Relaxed structures from a DFT study of an adlayer of acac on Al/Rh-terminated RhAl(110)

They can include metastable forms and reference structures, such as a clean host or a free molecule. Learned potentials proposed many of the starting structures, and made any amorphous part.

A slab (Al56C40H56O16Rh56), relaxed in rev-vdW-DF2 with the first 56 atoms held:
224
Lattice="14.6469 0 0 -4.8823 12.0831 0 0 0 27.5" pbc="T T F"
Al 3.662 0 6
Al 10.985 0 6
Rh 1.221 0.863 6
Rh 8.544 0.863 6
Al 6.103 1.726 6
Al 13.426 1.726 6
Rh 3.662 2.589 6
Rh 10.985 2.589 6
Al 1.221 3.452 6
Al 8.544 3.452 6
Rh -1.221 4.315 6
Rh 6.103 4.315 6
Al 3.662 5.178 6
Al 10.985 5.178 6
Rh 1.221 6.042 6
Rh 8.544 6.042 6
Al -1.221 6.905 6
Al 6.103 6.905 6
Rh 3.662 7.768 6
Rh 10.985 7.768 6
Al 1.221 8.631 6
Al 8.544 8.631 6
Rh -1.221 9.494 6
Rh 6.103 9.494 6
Al -3.662 10.357 6
Al 3.662 10.357 6
Rh 1.221 11.22 6
Rh 8.544 11.22 6
Al 0 0 8.114
Al 7.323 0 8.114
Rh 4.882 0.863 8.114
Rh 12.206 0.863 8.114
Al 2.441 1.726 8.114
Al 9.765 1.726 8.114
Rh 0 2.589 8.114
Rh 7.323 2.589 8.114
Al 4.882 3.452 8.114
Al 12.206 3.452 8.114
Rh 2.441 4.315 8.114
Rh 9.765 4.315 8.114
Al 0 5.178 8.114
Al 7.323 5.178 8.114
Rh -2.441 6.042 8.114
Rh 4.882 6.042 8.114
Al 2.441 6.905 8.114
Al 9.765 6.905 8.114
Rh 0 7.768 8.114
Rh 7.323 7.768 8.114
Al -2.441 8.631 8.114
Al 4.882 8.631 8.114
Rh 2.441 9.494 8.114
Rh 9.765 9.494 8.114
Al 0 10.357 8.114
Al 7.323 10.357 8.114
Rh -2.441 11.22 8.114
Rh 4.882 11.22 8.114
Rh 1.227 0.855 10.23
Rh 8.551 0.855 10.23
Al 6.116 1.731 10.203
Al 13.439 1.731 10.203
Rh 3.649 2.581 10.198
Rh 10.972 2.581 10.198
Al 1.21 3.446 10.218
Al 8.534 3.446 10.218
Rh -1.225 4.327 10.218
Rh 6.099 4.327 10.217
Al 3.657 5.175 10.184
Al 10.98 5.175 10.184
Rh 1.205 6.032 10.168
Rh 8.528 6.032 10.168
Al -1.221 6.905 10.209
Al 6.103 6.905 10.209
Rh 3.676 7.777 10.169
Rh 10.999 7.777 10.169
Al 1.225 8.636 10.186
Al 8.548 8.636 10.186
Rh -1.22 9.491 10.223
Rh 6.104 9.491 10.223
Al -3.646 10.366 10.232
Al 3.677 10.366 10.232
Rh 1.235 11.229 10.202
Rh 8.558 11.229 10.202
Al -1.232 12.079 10.213
Al 6.092 12.079 10.213
Rh 4.888 0.872 12.183
Rh 12.212 0.872 12.183
Rh 0.005 2.6 12.196
Rh 7.328 2.6 12.196
Rh 2.43 4.329 12.178
Rh 9.753 4.33 12.178
Rh 4.811 6.146 12.169
Rh 12.134 6.146 12.169
Rh 0.068 7.66 12.166
Rh 7.391 7.66 12.166
Rh 2.464 9.473 12.183
Rh 9.788 9.473 12.183
Rh -2.439 11.206 12.246
Rh 4.884 11.206 12.246
Al 4.861 3.476 12.307
Al 12.184 3.476 12.307
Al 2.441 6.897 12.272
Al 9.765 6.897 12.272
Al 0.032 10.35 12.311
Al 7.356 10.35 12.312
Al 2.413 1.732 12.61
Al 9.736 1.732 12.61
Al -4.869 12.077 12.667
Al 2.454 12.077 12.666
Al 0.01 5.168 12.797
Al 7.334 5.168 12.799
Al -2.447 8.628 12.779
Al 4.876 8.628 12.777
O 5.437 4.566 13.828
O 12.759 4.565 13.828
O -0.41 9.255 13.83
O 6.916 9.256 13.831
H 5.287 1.627 14.262
H 12.611 1.628 14.261
H -2.478 11.227 14.293
H 4.847 11.227 14.292
H -0.747 11.813 14.448
H 6.578 11.814 14.447
O 2.366 1.784 14.463
O 9.69 1.785 14.463
O 2.413 11.978 14.544
O 9.735 11.978 14.545
O 0.496 5.525 14.613
O 7.821 5.526 14.614
O -2.788 8.283 14.623
O 4.537 8.284 14.621
H -0.518 2.496 14.704
H 6.804 2.496 14.705
H 2.005 8.216 14.779
H 9.328 8.213 14.784
H 2.971 5.226 14.851
H 10.293 5.228 14.854
H 1.919 9.981 14.905
H 9.245 9.978 14.906
C 0.036 8.949 15.04
C 7.361 8.95 15.04
C -1.705 11.687 14.984
C 5.619 11.688 14.983
C 6.014 1.82 15.095
C 13.339 1.821 15.095
H 3.287 3.512 15.079
H 10.608 3.514 15.079
C 5.035 4.767 15.085
C 12.357 4.767 15.085
C 1.486 9.043 15.296
C 8.811 9.042 15.298
C 2.661 0.932 15.412
C 9.985 0.933 15.411
C 3.615 4.514 15.402
C 10.937 4.515 15.403
C 6.671 0.546 15.491
C 13.994 0.546 15.491
C -0.04 5.535 15.778
C 7.284 5.535 15.779
C -2.217 8.229 15.772
C 5.107 8.229 15.77
H -1.587 10.985 15.814
H 5.738 10.986 15.813
H 5.494 2.312 15.924
H 12.818 2.314 15.923
C -1.383 5.177 16.033
C 5.942 5.177 16.034
C -0.86 8.539 16.004
C 6.464 8.539 16.004
H 1.711 8.978 16.365
H 9.035 8.977 16.367
H 3.42 4.614 16.476
H 10.743 4.614 16.477
H 1.537 6.716 16.617
H 8.863 6.714 16.62
H 3.548 7.035 16.619
H 10.872 7.035 16.624
C 6.577 0.162 16.822
C 13.898 0.163 16.822
C 2.542 1.18 16.766
C 9.867 1.18 16.766
O 1.144 3.097 16.767
O 8.467 3.096 16.768
C 0.809 5.963 16.931
C 8.133 5.963 16.933
C -3.044 7.789 16.935
C 4.279 7.788 16.932
H -0.478 8.388 17.011
H 6.845 8.387 17.011
H -1.735 5.26 17.059
H 5.589 5.259 17.06
O -3.913 10.622 17.06
O 3.414 10.622 17.056
H 1.332 5.058 17.278
H 8.653 5.056 17.281
H 3.75 8.686 17.304
H 11.074 8.687 17.307
H 2.905 0.387 17.42
H 10.23 0.387 17.419
H 5.903 0.774 17.424
H 13.225 0.776 17.423
C 1.79 2.231 17.384
C 9.113 2.23 17.384
C 2.454 11.259 17.53
C 9.774 11.26 17.532
H 4.899 7.397 17.749
H 0.203 6.342 17.764
H 7.526 6.342 17.765
H -2.423 7.399 17.751
C 1.731 2.234 18.907
C 9.055 2.233 18.908
C 2.067 11.005 18.983
C 9.383 11.006 18.983
H 1.707 9.967 19.074
H 9.005 9.973 19.069
H 0.69 2.061 19.222
H 8.011 2.076 19.222
H 2.018 3.231 19.278
H 9.358 3.224 19.278
H 2.377 1.476 19.371
H 9.69 1.465 19.371
H 1.284 11.68 19.353
H 8.61 11.691 19.356
H -4.369 11.075 19.62
H 2.961 11.091 19.619

A slab (Al56C40H56O16Rh56), relaxed in rev-vdW-DF2 with the first 56 atoms held:
224
Lattice="14.6469 0 0 -4.8823 12.0831 0 0 0 27.5" pbc="T T F"
Al 3.662 0 6
Al 10.985 0 6
Rh 1.221 0.863 6
Rh 8.544 0.863 6
Al 6.103 1.726 6
Al 13.426 1.726 6
Rh 3.662 2.589 6
Rh 10.985 2.589 6
Al 1.221 3.452 6
Al 8.544 3.452 6
Rh -1.221 4.315 6
Rh 6.103 4.315 6
Al 3.662 5.178 6
Al 10.985 5.178 6
Rh 1.221 6.042 6
Rh 8.544 6.042 6
Al -1.221 6.905 6
Al 6.103 6.905 6
Rh 3.662 7.768 6
Rh 10.985 7.768 6
Al 1.221 8.631 6
Al 8.544 8.631 6
Rh -1.221 9.494 6
Rh 6.103 9.494 6
Al -3.662 10.357 6
Al 3.662 10.357 6
Rh 1.221 11.22 6
Rh 8.544 11.22 6
Al 0 0 8.114
Al 7.323 0 8.114
Rh 4.882 0.863 8.114
Rh 12.206 0.863 8.114
Al 2.441 1.726 8.114
Al 9.765 1.726 8.114
Rh 0 2.589 8.114
Rh 7.323 2.589 8.114
Al 4.882 3.452 8.114
Al 12.206 3.452 8.114
Rh 2.441 4.315 8.114
Rh 9.765 4.315 8.114
Al 0 5.178 8.114
Al 7.323 5.178 8.114
Rh -2.441 6.042 8.114
Rh 4.882 6.042 8.114
Al 2.441 6.905 8.114
Al 9.765 6.905 8.114
Rh 0 7.768 8.114
Rh 7.323 7.768 8.114
Al -2.441 8.631 8.114
Al 4.882 8.631 8.114
Rh 2.441 9.494 8.114
Rh 9.765 9.494 8.114
Al 0 10.357 8.114
Al 7.323 10.357 8.114
Rh -2.441 11.22 8.114
Rh 4.882 11.22 8.114
Rh 1.212 0.874 10.23
Rh 8.535 0.874 10.23
Al 6.113 1.73 10.214
Al 13.437 1.73 10.214
Rh 3.646 2.58 10.205
Rh 10.97 2.581 10.204
Al 1.203 3.444 10.233
Al 8.527 3.444 10.233
Rh -1.222 4.317 10.222
Rh 6.101 4.317 10.222
Al 3.658 5.173 10.186
Al 10.981 5.173 10.186
Rh 1.206 6.034 10.168
Rh 8.529 6.034 10.168
Al -1.22 6.904 10.21
Al 6.103 6.904 10.21
Rh 3.678 7.777 10.169
Rh 11.001 7.777 10.168
Al 1.225 8.635 10.184
Al 8.549 8.635 10.184
Rh -1.217 9.481 10.218
Rh 6.107 9.481 10.218
Al -3.652 10.364 10.216
Al 3.671 10.364 10.216
Rh 1.233 11.229 10.196
Rh 8.556 11.229 10.196
Al -1.234 12.078 10.201
Al 6.089 12.078 10.201
Rh 4.875 0.851 12.183
Rh 12.198 0.851 12.183
Rh -0.007 2.607 12.25
Rh 2.409 4.342 12.182
Rh 9.733 4.342 12.182
Rh 4.819 6.142 12.167
Rh 12.143 6.143 12.166
Rh 0.074 7.667 12.171
Rh 7.397 7.668 12.171
Rh 2.45 9.483 12.177
Rh 9.773 9.483 12.177
Rh -2.448 11.211 12.192
Rh 4.875 11.211 12.192
Rh 7.316 2.607 12.25
Al 4.846 3.454 12.312
Al 12.169 3.454 12.312
Al 2.442 6.915 12.269
Al 9.765 6.915 12.268
Al 0.02 10.334 12.308
Al 7.343 10.334 12.308
Al -4.854 12.078 12.612
Al 2.469 12.078 12.614
Al 2.426 1.733 12.663
Al 9.75 1.732 12.663
Al 0.008 5.189 12.767
Al 7.331 5.189 12.767
Al -2.453 8.641 12.794
Al 4.871 8.64 12.794
O 5.203 4.515 13.846
O 12.527 4.516 13.845
O -0.574 9.245 13.828
O 6.749 9.245 13.828
H 4.5 0.131 14.245
H 11.824 0.13 14.246
H 0.073 2.596 14.275
H 7.396 2.595 14.276
H 5.659 2.016 14.435
H 12.982 2.015 14.431
O 2.479 1.849 14.541
O 9.804 1.85 14.541
O -4.798 12.033 14.465
O 2.526 12.034 14.467
O 0.26 5.508 14.625
O 7.584 5.508 14.625
O -2.962 8.287 14.604
O 4.361 8.285 14.603
H -1.885 11.338 14.721
H 5.437 11.339 14.723
H 10.146 3.923 14.85
H 2.828 5.694 14.777
H 10.153 5.699 14.776
H 2.824 3.918 14.853
H 1.886 8.607 14.867
H 9.208 8.606 14.867
C -0.707 2.142 14.966
C 6.618 2.143 14.969
C 4.75 4.855 15.038
C 12.073 4.857 15.037
C -0.182 9.054 15.092
C 7.141 9.054 15.091
H 1.561 10.318 15.096
H 8.885 10.317 15.095
C -1.096 12.025 15.092
C 6.227 12.025 15.093
C 3.293 4.825 15.275
C 10.616 4.828 15.273
C -0.198 0.816 15.405
C 7.128 0.816 15.408
C 1.236 9.314 15.416
C 8.559 9.314 15.416
C 3.124 1.214 15.485
C 10.448 1.216 15.485
H -0.825 2.854 15.787
H 6.503 2.855 15.79
C -0.315 5.564 15.772
C 7.008 5.563 15.772
C -2.435 8.286 15.774
C 4.888 8.284 15.773
H -0.555 11.547 15.916
H 6.767 11.547 15.918
C -1.674 5.262 16.004
C 5.65 5.26 16.005
C -1.094 8.647 16.035
C 6.229 8.646 16.035
H 3.054 4.874 16.341
H 10.377 4.877 16.339
H 1.427 9.213 16.491
H 8.748 9.214 16.491
H 1.24 6.761 16.627
H 8.563 6.76 16.627
H 3.277 7.143 16.61
H 10.6 7.146 16.612
C -0.075 0.583 16.762
C 7.251 0.582 16.765
C 3.237 1.609 16.811
C 10.564 1.612 16.81
O -3.574 10.738 16.779
O 3.749 10.735 16.782
C 0.51 6.005 16.937
C 7.833 6.005 16.937
C 4.031 7.87 16.925
C 11.355 7.872 16.926
H -2.059 5.431 17.007
H 5.265 5.429 17.008
O 1.489 3.194 17.087
O 8.814 3.196 17.088
H -0.749 8.573 17.064
H 6.574 8.572 17.064
H 1.043 5.111 17.312
H 8.366 5.111 17.312
H 3.541 8.79 17.283
H 10.865 8.793 17.283
H 3.934 1.012 17.402
H 11.263 1.017 17.401
H -0.425 1.388 17.408
H 6.901 1.387 17.411
C -4.209 11.618 17.389
C 3.116 11.617 17.391
C 2.479 2.585 17.534
C 9.807 2.591 17.532
H -0.114 6.396 17.751
H 7.209 6.396 17.751
H -2.693 7.47 17.754
H 4.63 7.467 17.752
C -4.136 11.639 18.911
C 3.194 11.646 18.913
C 2.914 2.87 18.967
C 10.246 2.88 18.964
H 3.332 3.89 19.009
H 10.624 3.915 19.011
H -3.096 11.843 19.211
H 4.213 11.948 19.207
H 3.674 2.171 19.34
H 11.034 2.207 19.325
H 3.032 10.631 19.306
H 10.252 10.643 19.301
H 0.089 0.308 19.369
H 7.358 0.255 19.372
H 9.374 2.826 19.632
H 2.035 2.854 19.628

A slab (Al56C45H63O18Rh56), relaxed in rev-vdW-DF2 with the first 56 atoms held:
238
Lattice="14.6469 0 0 -4.8823 12.0831 0 0 0 27.5" pbc="T T F"
Al 3.662 0 6
Al 10.985 0 6
Rh 1.221 0.863 6
Rh 8.544 0.863 6
Al 6.103 1.726 6
Al 13.426 1.726 6
Rh 3.662 2.589 6
Rh 10.985 2.589 6
Al 1.221 3.452 6
Al 8.544 3.452 6
Rh -1.221 4.315 6
Rh 6.103 4.315 6
Al 3.662 5.178 6
Al 10.985 5.178 6
Rh 1.221 6.042 6
Rh 8.544 6.042 6
Al -1.221 6.905 6
Al 6.103 6.905 6
Rh 3.662 7.768 6
Rh 10.985 7.768 6
Al 1.221 8.631 6
Al 8.544 8.631 6
Rh -1.221 9.494 6
Rh 6.103 9.494 6
Al -3.662 10.357 6
Al 3.662 10.357 6
Rh 1.221 11.22 6
Rh 8.544 11.22 6
Al 0 0 8.114
Al 7.323 0 8.114
Rh 4.882 0.863 8.114
Rh 12.206 0.863 8.114
Al 2.441 1.726 8.114
Al 9.765 1.726 8.114
Rh 0 2.589 8.114
Rh 7.323 2.589 8.114
Al 4.882 3.452 8.114
Al 12.206 3.452 8.114
Rh 2.441 4.315 8.114
Rh 9.765 4.315 8.114
Al 0 5.178 8.114
Al 7.323 5.178 8.114
Rh -2.441 6.042 8.114
Rh 4.882 6.042 8.114
Al 2.441 6.905 8.114
Al 9.765 6.905 8.114
Rh 0 7.768 8.114
Rh 7.323 7.768 8.114
Al -2.441 8.631 8.114
Al 4.882 8.631 8.114
Rh 2.441 9.494 8.114
Rh 9.765 9.494 8.114
Al 0 10.357 8.114
Al 7.323 10.357 8.114
Rh -2.441 11.22 8.114
Rh 4.882 11.22 8.114
Al 3.665 0.001 10.17
Rh 1.223 0.848 10.195
Rh 8.55 0.87 10.228
Al 6.129 1.74 10.237
Al 13.428 1.716 10.184
Rh 3.673 2.605 10.202
Rh 10.998 2.568 10.224
Al 1.206 3.447 10.23
Al 8.544 3.445 10.223
Rh -1.216 4.314 10.198
Rh 6.112 4.301 10.223
Al 3.651 5.16 10.217
Al 10.983 5.182 10.18
Rh 1.219 6.029 10.226
Rh 8.54 6.027 10.195
Al -1.222 6.909 10.213
Al 6.104 6.898 10.202
Rh 3.666 7.776 10.189
Rh 10.989 7.76 10.203
Al 1.216 8.628 10.183
Al 8.552 8.639 10.202
Rh -1.231 9.479 10.161
Rh 6.089 9.503 10.231
Al -3.672 10.342 10.209
Al 3.67 10.385 10.21
Rh 1.236 11.239 10.17
Rh 8.542 11.206 10.188
Al 6.093 12.068 10.25
Rh 2.443 9.517 12.147
Rh 12.306 0.747 12.18
Rh 4.904 0.834 12.164
Rh 0.003 2.45 12.182
Rh 9.805 4.306 12.165
Rh -2.377 5.951 12.156
Rh 4.872 5.996 12.163
Rh 7.374 7.745 12.154
Rh -0.068 7.859 12.181
Rh 9.8 9.47 12.19
Rh -2.359 11.117 12.151
Al 2.448 1.72 12.277
Rh 7.369 2.563 12.275
Rh 2.384 4.297 12.264
Al 2.436 6.933 12.304
Al 0.024 10.351 12.27
Rh 4.84 11.218 12.283
Al 12.201 3.458 12.379
Al 9.791 6.914 12.379
Al 4.91 8.6 12.414
Al 7.332 5.178 12.481
Al 9.857 1.727 12.57
Al 4.845 3.434 12.632
Al 7.325 10.324 12.614
Al -4.82 11.968 12.64
Al 7.278 0.024 12.711
Al -0.044 5.18 12.708
Al -2.425 8.63 12.955
O 2.223 0.747 13.845
O 13.04 2.645 13.873
O 1.433 7.005 13.883
O 11.088 7.102 13.862
H 4.137 10.481 13.947
H 6.776 2.918 14.043
H 2.045 3.609 14.105
O 5.11 7.939 14.137
H 4.726 0.959 14.191
H 3.045 5.176 14.205
O 7.539 5.369 14.273
O 10.355 1.956 14.406
O 7.138 10.006 14.436
O 9.89 11.29 14.445
O 4.731 3.3 14.529
H 9.88 4.955 14.585
O -0.371 5.122 14.606
H 5.059 11.942 14.63
O 2.19 11.969 14.571
H 8.49 2.714 14.697
O -1.84 8.946 14.728
C 2.627 4.319 14.778
H 2.917 8.858 14.834
C 2.816 0.275 14.914
H 0.476 1.485 14.907
C 7.48 3.065 14.922
C 4.383 11.11 14.868
C 4.281 0.383 15.039
H 11.561 4.494 14.974
C 13.188 2.287 15.127
C 11.218 6.547 15.081
C 1.347 7.453 15.115
H -0.148 11.47 15.101
H 1.332 9.57 15.216
C 7.552 4.514 15.272
C 10.733 5.165 15.256
C 3.776 3.59 15.37
C 5.424 7.769 15.389
C 2.013 8.733 15.45
C 3.078 11.548 15.439
H 1.922 4.711 15.511
H 5.169 5.675 15.485
H 4.877 10.414 15.539
C -4.075 11.084 15.531
C 10.763 1.99 15.633
C -0.064 2.137 15.604
H 0.45 3.103 15.568
H 7.015 2.449 15.7
C 6.856 9.803 15.665
C -0.165 5.604 15.784
C -2.841 11.674 15.84
C -1.991 8.374 15.88
H 4.606 0.898 15.953
C 12.122 2.069 15.976
H 3.737 6.599 15.992
C 4.838 6.563 16.041
H 9.303 9.401 16.043
C 0.637 6.737 16.053
C -2.763 7.213 16.082
C 6.18 8.663 16.134
O 8.603 7.098 16.209
H 10.484 4.962 16.305
H 7.893 11.592 16.27
H 8.796 1.699 16.531
H 2.259 8.805 16.516
C 10.035 10.074 16.5
H -0.01 1.728 16.62
C 7.734 4.912 16.579
C 3.722 3.336 16.733
H -1.627 4.304 16.72
C 7.153 10.889 16.661
C 9.819 1.971 16.785
H -0.417 9.569 16.75
H -2.349 11.38 16.764
H 6.222 11.449 16.843
C 2.951 11.452 16.809
H -3.815 9.457 16.924
H 12.357 1.961 17.035
C -0.763 4.923 16.974
C 8.192 6.222 16.992
H 5.149 6.453 17.086
H 11.866 6.779 17.087
H 0.663 7.086 17.083
C -1.284 8.972 17.051
H 2.797 3.67 17.207
H 6.21 8.493 17.21
O 5.823 2.361 17.319
H 9.864 2.974 17.265
H 7.594 4.15 17.347
H 3.889 11.211 17.319
H 0.006 4.274 17.433
H 9.582 10.594 17.357
O 0.643 11.384 17.374
H 10.193 1.287 17.563
C 4.688 2.753 17.634
H -1.964 9.655 17.586
H 7.469 10.47 17.625
C 1.818 11.588 17.704
H -1.071 5.635 17.755
H -1.043 8.211 17.802
O 10.963 4.43 18.358
C 8.233 6.5 18.485
H 7.886 7.527 18.674
H 9.279 6.442 18.828
C 4.242 2.583 19.078
H 7.636 5.79 19.075
O -2.091 6.784 19.146
C 2.155 11.95 19.138
H 7.221 0.954 19.178
H 3.995 1.519 19.233
H 3.365 3.188 19.343
H 3.065 11.443 19.491
H 8.91 3.308 19.613
C 10.773 4.403 19.607
H 5.078 2.822 19.75
H 1.311 11.71 19.796
H 10.336 2.313 19.954
C 9.872 3.293 20.15
C -2.499 6.42 20.282
C 11.309 5.309 20.553
H 9.683 3.381 21.227
H -2.371 8.306 21.312
C -2.05 7.265 21.47
H -0.95 7.271 21.51
H 11.046 5.138 21.598
H -2.443 6.908 22.431

A slab (Al56C45H63O18Rh56), relaxed in rev-vdW-DF2 with the first 56 atoms held:
238
Lattice="14.6469 0 0 -4.8823 12.0831 0 0 0 27.5" pbc="T T F"
Al 3.662 0 6
Al 10.985 0 6
Rh 1.221 0.863 6
Rh 8.544 0.863 6
Al 6.103 1.726 6
Al 13.426 1.726 6
Rh 3.662 2.589 6
Rh 10.985 2.589 6
Al 1.221 3.452 6
Al 8.544 3.452 6
Rh -1.221 4.315 6
Rh 6.103 4.315 6
Al 3.662 5.178 6
Al 10.985 5.178 6
Rh 1.221 6.042 6
Rh 8.544 6.042 6
Al -1.221 6.905 6
Al 6.103 6.905 6
Rh 3.662 7.768 6
Rh 10.985 7.768 6
Al 1.221 8.631 6
Al 8.544 8.631 6
Rh -1.221 9.494 6
Rh 6.103 9.494 6
Al -3.662 10.357 6
Al 3.662 10.357 6
Rh 1.221 11.22 6
Rh 8.544 11.22 6
Al 0 0 8.114
Al 7.323 0 8.114
Rh 4.882 0.863 8.114
Rh 12.206 0.863 8.114
Al 2.441 1.726 8.114
Al 9.765 1.726 8.114
Rh 0 2.589 8.114
Rh 7.323 2.589 8.114
Al 4.882 3.452 8.114
Al 12.206 3.452 8.114
Rh 2.441 4.315 8.114
Rh 9.765 4.315 8.114
Al 0 5.178 8.114
Al 7.323 5.178 8.114
Rh -2.441 6.042 8.114
Rh 4.882 6.042 8.114
Al 2.441 6.905 8.114
Al 9.765 6.905 8.114
Rh 0 7.768 8.114
Rh 7.323 7.768 8.114
Al -2.441 8.631 8.114
Al 4.882 8.631 8.114
Rh 2.441 9.494 8.114
Rh 9.765 9.494 8.114
Al 0 10.357 8.114
Al 7.323 10.357 8.114
Rh -2.441 11.22 8.114
Rh 4.882 11.22 8.114
Al 10.994 0.009 10.183
Rh 1.212 0.857 10.165
Rh 8.531 0.882 10.187
Al 6.106 1.74 10.249
Al 13.437 1.718 10.212
Rh 3.685 2.596 10.202
Rh 10.978 2.593 10.203
Al 1.23 3.46 10.228
Al 8.533 3.459 10.218
Rh -1.202 4.319 10.188
Rh 6.1 4.328 10.237
Al 3.666 5.177 10.244
Al 10.995 5.199 10.194
Rh 1.211 6.037 10.245
Rh 8.541 6.034 10.182
Al 6.101 6.901 10.217
Rh 3.666 7.766 10.214
Rh 10.974 7.782 10.204
Al 1.209 8.628 10.173
Al 8.533 8.635 10.191
Rh -1.251 9.492 10.164
Rh 6.071 9.496 10.222
Al -3.652 10.359 10.237
Al 3.649 10.367 10.204
Rh 8.547 11.227 10.158
Rh 1.212 11.261 10.175
Al -1.242 12.079 10.222
Al -1.246 6.91 10.253
Rh 2.383 9.536 12.13
Rh 4.801 11.374 12.143
Rh 12.23 0.853 12.186
Rh 0.003 2.562 12.215
Rh 7.332 2.619 12.235
Rh 9.744 4.409 12.165
Rh 12.226 5.986 12.243
Rh 7.327 7.763 12.165
Rh -0.092 7.883 12.199
Rh 9.656 9.654 12.177
Al -0.075 10.364 12.207
Rh -2.555 11.294 12.249
Rh 4.871 0.863 12.257
Al 2.427 1.693 12.252
Al 12.241 3.424 12.31
Rh 2.443 4.295 12.27
Rh 4.872 6.099 12.25
Al 9.799 6.984 12.327
Al 7.319 10.379 12.301
Al 9.784 1.782 12.448
Al 2.407 6.936 12.364
Al 4.919 3.462 12.656
Al -0.006 5.151 12.717
Al 7.397 5.233 12.671
Al 4.802 8.715 12.684
Al 2.423 12.059 12.675
Al 14.579 0.028 12.931
Al -2.188 8.307 13.509
O 5.994 10.15 13.703
O 10.48 8.263 13.804
O 1.282 7.073 13.888
O 10.21 2.668 14.031
H 5.223 1.246 14.118
H 7.644 3.076 14.117
H 2.337 3.72 14.147
H 12.034 5.453 14.146
H 5.167 5.72 14.133
O -2.186 10.032 14.323
H 11.918 0.311 14.368
H 3.193 5.341 14.36
H -0.549 11.718 14.44
O 7.68 5.359 14.52
H 7.997 7.995 14.467
O 4.039 8.548 14.455
O 2.3 11.724 14.496
O 4.986 3.387 14.564
O -0.125 4.838 14.587
H 0.598 2.488 14.735
H 5.872 7.286 14.705
H 1.988 1.368 14.8
O 9.51 12.052 14.783
C 4.957 0.437 14.867
H 7.853 1.451 14.946
C 2.874 4.417 14.868
H 10.415 5.808 14.925
H 1.882 9.432 14.939
C 8.03 2.526 15.024
C 5.579 6.281 15.025
C 9.943 8.717 14.958
H 0.107 9.384 15.002
C 5.978 10.61 14.962
C 11.478 5.602 15.117
C 0.987 7.487 15.112
C 9.493 2.687 15.162
O -1.882 7.624 15.168
C 6.533 11.932 15.241
C 1.148 1.781 15.391
C 4.062 3.715 15.428
C 8.629 8.185 15.361
C 1.026 8.935 15.414
C 1.38 12.016 15.395
C 6.829 5.633 15.48
C -2.759 10.137 15.513
H 10.577 0.485 15.567
H 4.369 0.975 15.618
H 11.526 4.638 15.627
H 2.15 4.689 15.631
C 4.41 8.884 15.652
C 0.224 0.672 15.777
C 0.118 5.276 15.775
H 4.791 6.327 15.778
C 10.673 9.532 15.804
O 12.357 2.549 15.888
H 7.433 2.897 15.867
C -2.484 6.7 15.871
H 8.791 7.215 15.872
C 5.386 9.841 15.937
C 0.593 6.571 16.06
H 8.131 8.876 16.053
H 7.247 11.863 16.072
H 1.561 2.317 16.25
H -2.122 12.012 16.326
C 10.048 2.674 16.411
H 0.993 9.111 16.494
H -0.694 3.476 16.64
H 3.079 7.427 16.555
H -1.007 10.648 16.602
C -2.063 10.94 16.555
C 11.446 2.55 16.733
C 4.04 3.495 16.799
C 7.002 5.513 16.84
C 3.717 8.272 16.836
H 10.209 9.744 16.763
C 1.543 11.924 16.754
C -0.134 4.368 16.942
H 5.521 10.153 16.97
O 3.908 11.897 17.014
C 0.003 0.484 17.135
O 9.344 5.401 17.099
H 0.469 6.935 17.079
H 9.345 2.659 17.242
C -2.552 6.699 17.249
H 3.113 3.822 17.274
H 3.101 9.034 17.339
H 5.533 0.036 17.35
H 0.833 4.075 17.388
H 6.093 5.655 17.43
O 8.281 10.708 17.405
O 6.169 2.632 17.468
H -2.517 10.771 17.537
C 2.773 11.835 17.508
C 8.211 5.265 17.584
H 4.474 7.944 17.566
C 4.993 2.922 17.721
H -0.687 4.914 17.719
H 11.457 5.925 17.677
H 0.541 1.201 17.759
O -1.118 8.501 17.884
C 9.002 11.604 17.884
C 11.746 2.385 18.213
C -1.996 7.667 18.164
H 12.826 2.368 18.395
H 11.3 1.441 18.569
H 11.277 3.201 18.787
H 7.787 3.768 19.049
C 8.052 4.838 19.031
C 2.608 11.775 19.018
H 3.938 1.671 19.125
C 4.451 2.649 19.122
H 1.815 11.071 19.316
H 7.193 0.692 19.374
H 3.721 3.403 19.449
C 9.15 11.681 19.398
H 7.235 5.38 19.531
H 3.56 11.499 19.488
H 8.993 4.994 19.574
C -2.568 7.627 19.576
H 11.049 8.023 19.562
H 10.02 11.072 19.701
H 14.204 0.621 19.76
H 5.282 2.599 19.837
H 8.259 11.255 19.874
H -2.632 6.597 19.958
H -1.955 8.242 20.247
